Relaxed structures: P4/nmm LaSF(001) on I-42d CuInSe2(110)

6 cells of LaSF(001) on 2 of CuInSe2(110), with [100] along [1-10]; the film is strained by +1.3% and −4.2% in the plane and +1.6% along its normal. The learned potential PET-MAD placed the film on the substrate, for up to three pairs of terminations. DFT then relaxed up to 6 Å on each side of the interface, with the rest of the substrate held and the rest of the film rigid, and the same atoms of each slab alone.

The interface (22 Cu, 36 F, 22 In, 36 La, 36 S and 44 Se atoms), relaxed in r2SCAN+rVV10:
196
Lattice="4.7131 6.689 0 -9.4933 6.689 0 0 0 56" pbc="T T F"
Se -6.941 7.616 6.952
Se 0.162 7.616 6.952
Se -2.388 4.078 7.119
Se -4.778 10.767 7.119
In -9.012 6.515 7.823
In -1.908 6.515 7.823
Cu -6.826 9.763 7.84
Cu 0.277 9.763 7.84
Cu -6.184 6.815 9.061
Cu 0.919 6.815 9.061
Se -5.91 4.343 9.164
Se 1.193 4.343 9.164
In -1.187 3.265 9.266
In -3.577 9.954 9.266
Se -3.761 7.378 9.396
Se 3.342 7.378 9.396
Se -7.209 7.451 11.165
Se -0.106 7.451 11.165
In -4.744 3.377 11.288
In 2.359 3.377 11.288
Cu -2.399 6.683 11.272
Cu 4.705 6.683 11.272
Se -2.302 4.273 11.422
Se -4.692 10.962 11.422
Se -1.115 0.937 13.213
Se -3.506 7.626 13.213
Cu -1.195 3.345 13.336
In -5.942 6.689 13.336
In 1.161 6.689 13.336
Cu -3.585 10.034 13.336
Se 1.099 4.08 13.46
Se -1.291 10.769 13.46
Se -2.453 4.08 15.258
Se -4.843 10.769 15.258
In 0 0 15.382
Cu -4.747 3.344 15.382
Cu 2.357 3.344 15.382
In -2.39 6.689 15.382
Se -7.057 7.626 15.506
Se 0.046 7.626 15.506
Se -5.862 4.282 17.304
Se 1.241 4.282 17.304
In -1.195 3.345 17.428
Cu -5.942 6.689 17.428
Cu 1.161 6.689 17.428
In -3.585 10.034 17.428
Se -3.648 7.424 17.551
Se 3.455 7.424 17.551
Se -7.199 7.424 19.35
Se -0.096 7.424 19.35
Cu 0 0 19.473
In -4.747 3.344 19.473
In 2.357 3.344 19.473
Cu -2.39 6.689 19.473
Se -2.31 4.282 19.597
Se -4.701 10.971 19.597
Se -1.115 0.937 21.395
Se -3.506 7.626 21.395
Cu -1.195 3.345 21.519
In -5.942 6.689 21.519
In 1.161 6.689 21.519
Cu -3.585 10.034 21.519
Se 1.099 4.08 21.643
Se -1.291 10.769 21.643
Se -2.582 4.169 23.339
Cu -7.018 9.921 23.448
Se -4.752 10.704 23.486
In -4.703 13.315 23.518
Se -0.05 7.735 23.606
Cu -4.866 3.46 23.695
In -2.476 6.767 23.658
Se -6.976 7.55 23.748
Se 1.228 4.36 25.154
In -1.105 3.299 25.259
Cu 1.177 6.742 25.356
Se 3.437 7.446 25.565
Se -5.871 4.334 25.709
In -3.6 10.047 25.768
Cu -5.952 6.773 25.856
Se -3.623 7.433 25.975
In 2.153 3.417 27.344
In 0.354 9.644 27.341
Se -2.066 4.138 27.501
Se 0.244 7.127 27.507
Cu -2.096 6.585 27.643
Se -7.416 7.587 27.599
Se -5.04 11.248 27.592
Cu -0.233 0.317 27.724
S -1.19 0.852 29.716
S 1.205 4.157 29.656
S -4.439 3.146 29.931
S -2.099 6.471 29.97
S -5.059 8.609 30.018
S -2.694 11.887 30.008
La 0.773 6.968 30.619
La -7.87 8.008 30.634
La -1.577 3.614 30.675
La -5.48 11.406 30.708
La -4.76 5.892 30.919
La -2.422 9.191 30.938
F -2.736 1.941 32.305
F 0.015 2.515 32.258
F -0.36 5.258 32.291
F 2.348 5.846 32.251
F -3.12 4.69 32.368
F -9.11 6.42 32.359
F -6.363 6.987 32.423
F -0.739 8.049 32.362
F -6.761 9.783 32.357
F -3.992 10.335 32.448
F -5.882 4.155 32.489
F -3.548 7.506 32.511
La -1.167 0.83 33.951
La -4.313 3.044 34.021
La 1.193 4.171 33.954
La -7.506 5.3 34.014
La -1.952 6.388 34.013
La -5.166 8.648 34.012
S -1.57 3.616 34.842
S -4.734 5.845 34.842
S 0.787 6.96 34.842
S -7.899 8.075 34.842
S -2.378 9.19 34.842
S -5.542 11.42 34.842
S -1.166 0.828 36.951
S -4.331 3.058 36.951
S 1.19 4.173 36.951
S -7.495 5.288 36.951
S -1.974 6.403 36.951
S -5.139 8.632 36.951
La -1.571 3.615 37.8
La -4.736 5.844 37.8
La 0.785 6.959 37.8
La -7.9 8.074 37.8
La -2.379 9.189 37.8
La -5.544 11.419 37.8
F -2.748 1.943 39.431
F 0.012 2.501 39.406
F -5.913 4.173 39.431
F -3.153 4.731 39.406
F -0.392 5.288 39.431
F 2.368 5.845 39.406
F -9.077 6.403 39.431
F -6.317 6.96 39.406
F -3.556 7.518 39.431
F -0.796 8.075 39.406
F -6.721 9.747 39.431
F -3.961 10.305 39.406
La -1.166 0.829 41.037
La -4.331 3.059 41.037
La 1.19 4.173 41.037
La -7.495 5.288 41.037
La -1.974 6.403 41.037
La -5.139 8.633 41.037
S -1.57 3.616 41.886
S -4.734 5.845 41.886
S 0.787 6.96 41.886
S -7.899 8.075 41.886
S -2.378 9.19 41.886
S -5.542 11.42 41.886
S -1.166 0.828 43.995
S -4.331 3.058 43.995
S 1.19 4.173 43.995
S -7.495 5.288 43.995
S -1.974 6.403 43.995
S -5.139 8.632 43.995
La -1.574 3.613 44.842
La -4.738 5.842 44.842
La 0.783 6.957 44.842
La -7.903 8.072 44.842
La -2.382 9.187 44.842
La -5.546 11.416 44.842
F -2.743 1.948 46.493
F 0.016 2.502 46.457
F -5.908 4.178 46.493
F -3.148 4.731 46.457
F -0.387 5.292 46.493
F 2.373 5.846 46.457
F -9.072 6.407 46.493
F -6.312 6.961 46.457
F -3.551 7.522 46.493
F -0.791 8.076 46.457
F -6.716 9.752 46.493
F -3.956 10.306 46.457
La -1.162 0.834 48.116
La -4.326 3.064 48.116
La 1.195 4.179 48.116
La -7.491 5.293 48.116
La -1.97 6.408 48.116
La -5.134 8.638 48.116
S -1.566 3.625 49.039
S -4.73 5.855 49.039
S 0.791 6.969 49.039
S -7.894 8.084 49.039
S -2.373 9.199 49.039
S -5.538 11.429 49.039

The strained slab of P4/nmm LaSF(001) alone (36 F, 36 La and 36 S atoms), relaxed in r2SCAN+rVV10:
108
Lattice="4.7131 6.689 0 -9.4933 6.689 0 0 0 33.6" pbc="T T F"
S -1.16 0.828 7.204
S -4.325 3.058 7.204
S 1.196 4.173 7.204
S -7.489 5.288 7.204
S -1.968 6.403 7.204
S -5.133 8.632 7.204
La -1.564 3.615 8.129
La -4.729 5.845 8.129
La 0.792 6.96 8.129
La -7.893 8.075 8.129
La -2.372 9.189 8.129
La -5.537 11.419 8.129
F 0.018 2.501 9.732
F -3.146 4.73 9.732
F 2.375 5.845 9.732
F -6.311 6.96 9.732
F -0.79 8.075 9.732
F -3.954 10.304 9.732
F -2.742 1.943 9.773
F -5.907 4.173 9.773
F -0.386 5.287 9.773
F -9.071 6.402 9.773
F -3.55 7.517 9.773
F -6.715 9.747 9.773
La -1.16 0.828 11.373
La -4.325 3.058 11.373
La 1.196 4.173 11.373
La -7.489 5.287 11.373
La -1.968 6.402 11.373
La -5.133 8.632 11.373
S -1.564 3.615 12.225
S -4.729 5.845 12.225
S 0.792 6.96 12.225
S -7.893 8.075 12.225
S -2.372 9.19 12.225
S -5.537 11.419 12.225
S -1.161 0.828 14.334
S -4.325 3.058 14.334
S 1.196 4.173 14.334
S -7.489 5.287 14.334
S -1.968 6.402 14.334
S -5.133 8.632 14.334
La -1.566 3.615 15.183
La -4.73 5.844 15.183
La 0.791 6.959 15.183
La -7.894 8.074 15.183
La -2.373 9.189 15.183
La -5.538 11.418 15.183
F -2.743 1.943 16.814
F 0.017 2.5 16.789
F -5.907 4.173 16.814
F -3.147 4.73 16.789
F -0.386 5.287 16.814
F 2.374 5.845 16.789
F -9.072 6.402 16.814
F -6.312 6.96 16.789
F -3.55 7.517 16.814
F -0.791 8.075 16.789
F -6.715 9.747 16.814
F -3.955 10.304 16.789
La -1.161 0.829 18.42
La -4.325 3.058 18.42
La 1.196 4.173 18.42
La -7.49 5.288 18.42
La -1.969 6.403 18.42
La -5.133 8.633 18.42
S -1.564 3.615 19.269
S -4.729 5.845 19.269
S 0.792 6.96 19.269
S -7.893 8.075 19.269
S -2.372 9.19 19.269
S -5.537 11.419 19.269
S -1.161 0.828 21.378
S -4.325 3.058 21.378
S 1.196 4.173 21.378
S -7.489 5.287 21.378
S -1.968 6.402 21.378
S -5.133 8.632 21.378
La -1.568 3.612 22.225
La -4.733 5.842 22.225
La 0.788 6.957 22.225
La -7.897 8.072 22.225
La -2.376 9.187 22.225
La -5.54 11.416 22.225
F 0.022 2.501 23.84
F -3.142 4.731 23.84
F 2.379 5.846 23.84
F -6.307 6.96 23.84
F -0.786 8.075 23.84
F -3.95 10.305 23.84
F -2.737 1.947 23.877
F -5.902 4.177 23.877
F -0.381 5.292 23.877
F -9.066 6.407 23.877
F -3.545 7.522 23.877
F -6.71 9.751 23.877
La -1.156 0.834 25.5
La -4.32 3.063 25.5
La 1.201 4.178 25.5
La -7.485 5.293 25.5
La -1.964 6.408 25.5
La -5.128 8.638 25.5
S -1.56 3.625 26.422
S -4.724 5.854 26.422
S 0.797 6.969 26.422
S -7.889 8.084 26.422
S -2.368 9.199 26.422
S -5.532 11.428 26.422
